Relaxed crystal structures

PbGe3S4 (Pm), relaxed in vdW-DF-cx:
{"group": "Pm", "cell": {"a": 4.243, "b": 3.767, "c": 10.684, "beta": 90.16}, "sites": [["Pb", "1a", 0, 0, 0], ["Ge", "1a", 0.2551, 0, 0.5013], ["Ge", "1b", 0.5351, 0.5, 0.7211], ["Ge", "1b", 0.7674, 0.5, 0.2451], ["S", "1a", 0.3986, 0, 0.2647], ["S", "1a", 0.9113, 0, 0.7362], ["S", "1b", 0.4587, 0.5, 0.9441], ["S", "1b", 0.8869, 0.5, 0.4624]]}

GeSe (Pnma), relaxed in vdW-DF-cx:
{"group": "Pnma", "cell": {"a": 10.783, "b": 3.866, "c": 4.307}, "sites": [["Ge", "4c", 0.1196, 0.25, 0.106], ["Se", "4c", 0.8553, 0.25, 0.4958]]}

GeSe (R3m), relaxed in vdW-DF-cx:
{"group": "R3m", "cell": {"a": 3.936, "c": 9.98}, "sites": [["Ge", "3a", 0, 0, 0], ["Se", "3a", 0, 0, 0.4741]]}

GeSiBr (P-3m1), relaxed in vdW-DF-cx:
{"group": "P-3m1", "cell": {"a": 3.95, "c": 11.495}, "sites": [["Ge", "2c", 0, 0, 0.1068], ["Si", "2d", "1/3", "2/3", 0.1736], ["Br", "2d", "1/3", "2/3", 0.3686]]}

Ge2Br (P-3m1), relaxed in vdW-DF-cx:
{"group": "P-3m1", "cell": {"a": 4.056, "c": 11.609}, "sites": [["Ge", "2c", 0, 0, 0.106], ["Ge", "2d", "1/3", "2/3", 0.1729], ["Br", "2d", "1/3", "2/3", 0.3733]]}

GeSe (Pnma), relaxed in vdW-DF-cx:
{"group": "Pnma", "cell": {"a": 8.259, "b": 3.804, "c": 5.848}, "sites": [["Ge", "4c", 0.3677, 0.25, 0.9609], ["Se", "4c", 0.3368, 0.25, 0.395]]}

Ge6HBr5 (P3m1), relaxed in vdW-DF-cx:
{"group": "P3m1", "cell": {"a": 4.016, "c": 22.538}, "sites": [["H", "1c", "2/3", "1/3", 0], ["Ge", "1c", "2/3", "1/3", 0.0689], ["Ge", "1a", 0, 0, 0.1036], ["Ge", "1a", 0, 0, 0.2123], ["Ge", "1b", "1/3", "2/3", 0.247], ["Br", "1b", "1/3", "2/3", 0.3504], ["Br", "1c", "2/3", "1/3", 0.4857], ["Ge", "1a", 0, 0, 0.5564], ["Br", "1b", "1/3", "2/3", 0.6282], ["Br", "1c", "2/3", "1/3", 0.7648], ["Ge", "1a", 0, 0, 0.8353], ["Br", "1b", "1/3", "2/3", 0.907]]}

CaGe3HCl5 (P3m1), relaxed in vdW-DF-cx:
{"group": "P3m1", "cell": {"a": 4.015, "c": 18.356}, "sites": [["H", "1c", "2/3", "1/3", 0], ["Ge", "1c", "2/3", "1/3", 0.0845], ["Ge", "1b", "1/3", "2/3", 0.1242], ["Cl", "1b", "1/3", "2/3", 0.2423], ["Cl", "1c", "2/3", "1/3", 0.4046], ["Ge", "1a", 0, 0, 0.4799], ["Cl", "1b", "1/3", "2/3", 0.5575], ["Cl", "1c", "2/3", "1/3", 0.7228], ["Ca", "1a", 0, 0, 0.7995], ["Cl", "1b", "1/3", "2/3", 0.8788]]}

Ca5Ge5H2Br14 (P3m1), relaxed in vdW-DF-cx:
{"group": "P3m1", "cell": {"a": 4.127, "c": 51.83}, "sites": [["H", "1c", "2/3", "1/3", 0], ["Ge", "1c", "2/3", "1/3", 0.0301], ["Ge", "1b", "1/3", "2/3", 0.0435], ["Br", "1b", "1/3", "2/3", 0.0884], ["Br", "1c", "2/3", "1/3", 0.1471], ["Ge", "1a", 0, 0, 0.1768], ["Br", "1b", "1/3", "2/3", 0.2068], ["Br", "1c", "2/3", "1/3", 0.2677], ["Ca", "1a", 0, 0, 0.2985], ["Br", "1b", "1/3", "2/3", 0.3297], ["Br", "1c", "2/3", "1/3", 0.3921], ["Ca", "1a", 0, 0, 0.4228], ["Br", "1b", "1/3", "2/3", 0.4541], ["H", "1c", "2/3", "1/3", 0.4973], ["Ge", "1c", "2/3", "1/3", 0.5273], ["Ge", "1b", "1/3", "2/3", 0.5408], ["Br", "1b", "1/3", "2/3", 0.5856], ["Br", "1c", "2/3", "1/3", 0.6463], ["Ca", "1a", 0, 0, 0.677], ["Br", "1b", "1/3", "2/3", 0.7083], ["Br", "1c", "2/3", "1/3", 0.7705], ["Ca", "1a", 0, 0, 0.8013], ["Br", "1b", "1/3", "2/3", 0.8325], ["Br", "1c", "2/3", "1/3", 0.8949], ["Ca", "1a", 0, 0, 0.9257], ["Br", "1b", "1/3", "2/3", 0.9569]]}
